Relaxed point defects in SrIn2S4 (Fddd)

Each is one defect in a periodic cell, named by the atoms that it adds and removes. Nearby atoms may have rearranged, and its site needn't be the most stable one. Unless it was free, the lattice is the bulk crystal's, which may come from another functional.

In in place of one S atom (In17S31Sr8, charge +1), loosely relaxed in r2SCAN:
56
Lattice="-6.5592 10.5486 0 -6.5592 -10.5486 0 -6.5592 0 10.6373" pbc="T T T"
S -6.554 -8.689 0.033
S -3.285 -3.344 0.007
S -9.814 3.473 0.018
S -6.654 -1.835 0.07
S -6.595 1.891 0.108
In -8.164 -5.271 0.225
In -1.571 -0.004 0.397
In -8.275 0.051 0.352
In -8.612 5.364 1.141
S -3.509 -0.001 1.841
S -6.28 5.311 1.81
S -6.478 -5.307 1.969
S -9.955 0.058 2.124
Sr -11.327 -2.656 2.573
Sr -11.365 2.753 2.628
Sr -5.027 -2.708 2.684
Sr -4.904 2.66 2.685
S -9.854 5.306 3.337
In -8.109 8.573 3.355
S -10.054 -5.256 3.473
S -6.265 -0.002 3.53
In -7.731 -5.326 4.144
In -8.573 0.032 4.258
In -14.246 0.663 4.756
In -8.172 5.25 5.095
S -6.579 -3.457 5.294
S -13.057 3.369 5.266
S -6.522 3.415 5.32
S -9.84 8.657 5.348
S -9.843 -8.561 5.402
S -13.059 -3.435 5.376
S -9.818 -1.826 5.373
S -9.772 1.902 5.391
In -11.398 -5.33 5.591
In -4.774 0.05 5.591
In -11.878 5.288 6.444
In -10.971 0.042 6.519
S -13.263 0.124 7.211
S -9.567 5.265 7.169
S -9.724 -5.209 7.328
S -6.548 -0.002 7.295
Sr -8.12 -2.657 7.937
Sr -14.732 -2.545 7.919
Sr -8.102 2.633 7.965
Sr -14.751 2.726 8.022
S -13.146 5.287 8.611
S -13.327 -5.238 8.784
S -9.703 -0.013 8.819
S -16.099 0.074 8.837
In -11.005 -5.215 9.488
In -18.421 0.043 9.469
In -11.46 5.251 10.348
In -11.592 0.006 10.413
S -16.379 -3.42 10.61
S -9.809 3.413 10.627
S -13.057 8.73 10.609

In in place of one S atom (In17S31Sr8, charge +3), relaxed in r2SCAN:
56
Lattice="-6.5592 10.5486 0 -6.5592 -10.5486 0 -6.5592 0 10.6373" pbc="T T T"
S -6.578 -8.684 0.043
S -9.787 -3.365 0.042
S -9.818 3.544 0.04
S -6.516 8.635 0.023
S -6.68 -1.768 0.07
S -3.335 3.432 0.062
In -8.169 0.187 0.19
In -8.176 -5.294 0.312
In -1.116 -0.032 1.207
In -8.883 5.483 1.366
S -6.489 4.873 1.635
S -3.472 -0.084 1.872
S -6.476 -5.24 2.022
S -9.825 0.194 1.966
Sr -11.33 -2.445 2.658
Sr -11.543 2.633 2.71
Sr -4.682 2.625 2.813
Sr -5.045 -2.667 2.918
S -12.988 -0.003 3.368
S -10.119 -5.179 3.46
S -6.316 0.051 3.482
S -10.011 5.285 3.498
In -7.791 -5.236 4.162
In -8.639 0.109 4.191
In -14.705 -0.165 5.062
S -9.814 -8.811 5.165
S -13.225 3.356 5.233
In -8.226 5.236 5.175
S -13.215 -3.379 5.251
S -9.816 -1.818 5.266
S -9.855 1.921 5.377
S -6.508 3.453 5.369
S -9.877 8.649 5.396
In -11.512 -5.158 5.549
S -6.556 -3.498 5.464
In -4.958 -0.027 5.598
In -11.07 0.007 6.416
In -11.936 5.078 6.438
S -13.374 0.051 7.188
S -9.791 -5.152 7.275
S -6.612 0.004 7.346
S -9.661 5.22 7.253
Sr -15.074 2.665 7.511
Sr -8.155 -2.585 7.909
Sr -14.807 -2.606 7.98
Sr -8.19 2.571 8.021
S -9.752 -0.048 8.58
S -13.212 4.918 8.729
S -13.398 -5.27 8.824
S -16.169 0.112 8.794
In -11.059 -5.203 9.395
In -18.494 0.01 9.528
In -11.372 5.386 10.283
In -11.037 -0.829 10.408
S -9.932 -3.305 10.601
In -13.716 2.962 10.633

In in place of one S atom (In17S31Sr8, charge +5), loosely relaxed in r2SCAN:
56
Lattice="-6.5592 10.5486 0 -6.5592 -10.5486 0 -6.5592 0 10.6373" pbc="T T T"
S -6.531 -8.685 0.034
S -3.329 -3.324 0.031
S -6.542 -1.938 0.006
S -9.763 3.525 0.135
S -3.322 3.515 0.058
S -9.544 -3.322 0.175
In -8.012 -5.382 0.337
In -8.609 -0.704 0.263
In -1.079 -0.049 1.187
S -6.515 5.066 1.604
In -9.003 5.658 1.689
S -3.443 -0.048 1.865
S -6.344 -5.322 2.056
S -9.911 0.088 2.059
Sr -11.394 -2.532 2.728
Sr -11.579 2.51 2.803
Sr -4.763 2.623 2.766
Sr -5.123 -2.622 2.862
S -12.992 -0.087 3.367
S -6.341 0.039 3.42
S -10.108 -5.244 3.465
S -10.026 5.133 3.754
In -7.787 -5.281 4.136
In -8.619 0.035 4.24
In -14.735 -0.256 5.005
S -9.817 -8.882 5.075
S -13.124 -3.465 5.285
S -9.822 -1.881 5.301
S -13.175 3.366 5.256
In -8.088 5.137 5.287
S -9.898 8.562 5.338
S -6.579 -3.472 5.367
S -9.845 1.87 5.374
S -6.4 3.369 5.425
In -4.963 -0.094 5.529
In -11.392 -5.242 5.608
In -11.711 5.174 6.069
In -11.086 -0.034 6.398
S -13.391 -0.019 7.145
S -6.625 0.006 7.265
S -9.631 5.209 7.312
S -9.675 -5.252 7.364
Sr -15.053 2.475 7.382
Sr -8.158 -2.526 7.848
Sr -14.697 -2.668 7.862
Sr -8.177 2.516 8.029
S -12.983 5.356 8.488
S -9.761 -0.033 8.561
S -13.342 -5.333 8.81
S -16.177 0.011 8.793
In -11.029 -5.189 9.422
In -18.538 -0.006 9.446
In -11.112 5.535 10.072
In -14.085 4.186 10.221
In -11.015 -0.745 10.418
S -13.054 8.626 10.618

In in place of one S atom (In17S31Sr8, charge -1), loosely relaxed in r2SCAN:
56
Lattice="-6.5592 10.5486 0 -6.5592 -10.5486 0 -6.5592 0 10.6373" pbc="T T T"
S -6.584 -8.723 0.022
S -6.645 -1.767 0.016
S -6.462 1.923 0.027
S -6.463 8.635 0.019
In -8.224 -5.231 0.21
In -8.196 0.143 0.256
In -8.905 5.551 1.149
In -1.125 -0.082 1.156
S -3.453 -0.188 1.801
S -6.549 -5.266 1.964
S -9.862 0.154 2.015
In -6.601 4.644 2.223
Sr -11.276 -2.498 2.587
Sr -11.515 2.708 2.613
Sr -5.033 -2.696 2.675
Sr -4.421 2.445 2.671
S -13.011 0.023 3.34
S -10.07 -5.296 3.448
S -6.259 0.027 3.509
S -10.228 5.273 3.469
In -7.747 -5.262 4.178
In -8.589 0.095 4.188
S -13.177 -3.605 4.847
In -8.237 4.952 4.891
In -14.695 -0.024 5.087
S -6.582 -3.373 5.304
S -9.795 -1.82 5.267
S -9.82 1.91 5.346
S -13.15 3.403 5.314
S -9.817 8.708 5.345
S -9.772 -8.71 5.379
In -11.506 -5.325 5.528
In -4.909 0.014 5.629
S -6.47 3.288 5.665
In -11.845 5.292 6.358
In -10.994 0.007 6.455
S -9.528 5.251 7.061
S -9.791 -5.174 7.24
S -13.313 -0.014 7.175
S -6.613 -0.064 7.347
Sr -8.157 -2.691 7.99
Sr -14.856 -2.63 7.98
Sr -14.707 2.841 8.023
Sr -8.22 2.604 8.067
S -9.752 -0.029 8.632
S -13.056 5.347 8.566
S -13.419 -5.226 8.736
S -16.136 0.118 8.797
In -11.098 -5.238 9.39
In -18.455 0.007 9.503
In -11.457 -0.033 10.356
S -10.161 -3.246 10.507
S -16.344 -3.329 10.585
S -9.794 3.435 10.585
S -16.516 3.491 10.577
In -11.597 5.359 10.62

In in place of one S atom (In17S31Sr8, charge -3), loosely relaxed in r2SCAN:
56
Lattice="-6.5592 10.5486 0 -6.5592 -10.5486 0 -6.5592 0 10.6373" pbc="T T T"
S -6.607 -1.783 0.03
S -6.433 1.916 0.009
In -8.246 -5.31 0.217
In -8.211 0.139 0.24
S -6.717 8.081 0.711
In -8.946 5.12 1.055
In -1.08 -0.246 1.236
S -3.45 -0.087 1.841
S -6.574 -5.325 1.968
S -9.644 0.275 2.192
In -6.624 5.841 2.214
Sr -4.96 -2.733 2.579
Sr -11.575 2.604 2.559
Sr -4.754 2.611 2.604
Sr -11.028 -2.292 2.686
S -6.202 0.018 3.338
S -12.97 0.062 3.439
S -10.235 5.218 3.404
S -10.098 -5.166 3.459
In -7.768 -5.271 4.19
In -8.353 0.177 4.527
In -8.115 5.473 4.743
In -14.685 0.017 5.144
S -6.526 3.462 5.218
S -9.796 -8.672 5.289
S -6.54 -3.386 5.271
S -9.713 -1.82 5.344
S -13.161 3.403 5.309
S -9.8 8.732 5.341
S -9.923 1.933 5.39
In -4.908 0.035 5.482
In -11.508 -5.198 5.559
S -13.031 -3.268 5.682
In -11.803 5.272 6.317
In -11.025 -0.022 6.444
S -6.905 0.084 6.855
S -9.478 5.301 6.953
S -9.754 -5.258 7.247
S -13.314 0.09 7.232
Sr -8.11 -2.69 7.98
Sr -14.818 -2.583 8.048
Sr -8.226 2.567 7.973
Sr -14.72 2.765 8.015
S -13.031 5.302 8.532
S -9.745 -0.09 8.637
S -13.466 -5.341 8.738
S -16.082 0.128 8.8
In -12.022 9.836 9.247
In -11.143 -5.297 9.347
In -11.42 -0.033 10.392
S -13.121 -9.069 10.547
S -10.102 -3.42 10.506
S -16.707 3.286 10.463
S -16.339 -3.389 10.6
S -9.84 3.377 10.581
In -11.609 5.277 10.599

In in place of one S atom (In17S31Sr8, charge +2, atomic moments summing to 0.6 μB), loosely relaxed in r2SCAN:
56
Lattice="-6.5592 10.5486 0 -6.5592 -10.5486 0 -6.5592 0 10.6373" pbc="T T T"
S -6.541 -8.712 0.037
S -6.633 -1.853 0.042
S -6.51 8.699 0.009
S -6.599 1.867 0.126
In -8.171 -5.303 0.188
In -8.27 0.008 0.347
In -1.561 -0.019 0.401
In -8.609 5.369 1.117
S -6.285 5.312 1.792
S -6.477 -5.321 1.922
S -3.472 -0.042 1.878
S -9.954 0.039 2.111
Sr -11.302 -2.675 2.531
Sr -5.029 -2.735 2.641
Sr -11.309 2.768 2.557
Sr -4.937 2.65 2.667
S -9.859 5.319 3.301
S -10.07 -5.282 3.445
S -6.259 -0.024 3.527
In -8.021 9.001 3.725
In -7.743 -5.325 4.074
In -8.574 0.01 4.242
In -14.218 0.977 4.988
In -8.194 5.237 5.058
S -13.054 3.347 5.176
S -6.592 -3.499 5.269
S -13.116 -3.409 5.298
S -6.514 3.434 5.303
S -9.92 8.546 5.34
S -9.828 -1.838 5.371
S -9.751 1.893 5.379
S -9.897 -8.554 5.467
In -11.406 -5.301 5.564
In -4.793 -0.003 5.59
In -11.876 5.297 6.449
In -10.921 0.047 6.538
S -9.567 5.231 7.147
S -13.239 0.155 7.22
S -9.74 -5.204 7.307
S -6.543 -0.046 7.31
Sr -8.137 -2.672 7.938
Sr -14.742 -2.582 7.939
Sr -8.08 2.611 7.952
Sr -14.785 2.756 8.151
S -13.147 5.274 8.594
S -13.331 -5.251 8.747
S -16.096 0.048 8.832
S -9.698 -0.021 8.833
In -11.018 -5.196 9.468
In -18.414 0.003 9.487
In -11.459 5.233 10.335
In -11.573 -0.004 10.441
S -16.376 -3.438 10.578
S -9.841 -3.338 10.628
S -9.818 3.386 10.613
S -16.381 3.484 10.634

In in place of one S atom (In17S31Sr8, charge +4, atomic moments summing to 0.6 μB), relaxed in r2SCAN:
56
Lattice="-6.5592 10.5486 0 -6.5592 -10.5486 0 -6.5592 0 10.6373" pbc="T T T"
S -6.561 -8.687 0.007
S -6.57 -1.937 0
S -3.393 3.552 0.016
S -9.615 -3.3 0.102
S -9.675 3.503 0.071
In -8.624 -0.681 0.246
In -8.085 -5.351 0.291
In -1.085 -0.037 1.189
In -8.866 5.543 1.41
S -6.431 5.049 1.654
S -3.446 -0.061 1.861
S -6.428 -5.296 2.028
S -9.894 0.116 2.068
Sr -11.532 2.609 2.738
Sr -11.4 -2.482 2.765
Sr -4.676 2.635 2.804
Sr -5.02 -2.687 2.872
S -12.998 0.001 3.368
S -6.311 0.019 3.42
S -10.087 -5.197 3.462
S -10.003 5.258 3.517
In -7.765 -5.251 4.162
In -8.589 0.047 4.248
In -14.72 -0.146 5.044
S -9.838 -8.817 5.186
S -13.165 -3.424 5.247
In -8.185 5.195 5.153
S -9.815 -1.853 5.312
S -9.832 1.893 5.349
S -13.176 3.364 5.259
S -6.481 3.414 5.339
S -9.853 8.626 5.344
S -6.542 -3.474 5.423
In -4.957 -0.079 5.543
In -11.465 -5.217 5.558
In -11.068 0.003 6.408
In -11.863 5.133 6.363
S -13.372 0.034 7.175
S -9.613 5.224 7.241
S -9.731 -5.203 7.273
S -6.652 -0.008 7.255
Sr -15.024 2.614 7.498
Sr -14.697 -2.67 7.842
Sr -8.168 -2.585 7.891
Sr -8.187 2.562 7.981
S -9.742 -0.024 8.572
S -13.157 5.12 8.676
S -13.328 -5.346 8.807
S -16.186 0.035 8.776
In -10.987 -5.235 9.388
In -18.55 0.007 9.425
In -11.332 5.584 10.255
In -11.036 -0.75 10.405
In -13.639 3.29 10.53
S -9.922 -3.311 10.604
S -13.04 8.629 10.631

In in place of one Sr atom (In17S32Sr7, charge +1), relaxed in r2SCAN:
56
Lattice="-6.5592 10.5486 0 -6.5592 -10.5486 0 -6.5592 0 10.6373" pbc="T T T"
S -9.829 -3.435 0.044
S -3.297 3.414 0.007
S -3.293 -3.503 0.098
S -6.667 -1.792 0.101
S -6.556 8.76 0.083
In -8.172 -5.305 0.289
In -8.264 0.148 0.311
In -1.193 0.166 1.09
In -8.67 5.066 1.08
S -3.486 -0.023 1.871
S -6.373 5.284 1.85
S -6.452 -5.463 2.001
S -9.947 0.35 2.109
Sr -4.944 -2.769 2.625
Sr -11.499 -2.529 2.622
Sr -4.911 2.64 2.673
S -12.983 0.343 3.318
S -9.987 4.789 3.295
S -10.085 -5.237 3.471
S -6.308 -0.054 3.48
In -11.378 2.505 3.535
In -7.742 -5.256 4.104
In -8.614 -0.06 4.198
In -14.734 0.079 5.046
In -8.231 5.126 5.026
S -13.231 -3.468 5.209
S -9.762 8.706 5.246
S -6.55 -3.411 5.284
S -9.858 -1.918 5.281
S -13.064 3.422 5.317
S -9.872 -8.685 5.358
S -6.506 3.378 5.361
S -9.835 1.777 5.459
In -11.489 -5.233 5.559
In -4.913 -0.046 5.574
In -11.918 5.35 6.503
In -11.04 -0.165 6.562
S -9.592 5.235 7.131
S -13.371 0 7.153
S -9.784 -5.185 7.283
S -6.635 -0.087 7.284
Sr -14.785 -2.64 7.988
Sr -14.791 2.693 7.991
Sr -8.187 -2.663 8.062
Sr -8.168 2.58 8.058
S -13.179 5.299 8.649
S -9.786 -0.098 8.703
S -13.37 -5.252 8.808
S -16.168 0.002 8.835
In -11.033 -5.307 9.466
In -18.51 0.038 9.471
In -11.495 -0.017 10.445
In -11.498 5.268 10.417
S -13.126 -8.609 10.531
S -16.394 3.317 10.47
S -13.08 1.896 10.634
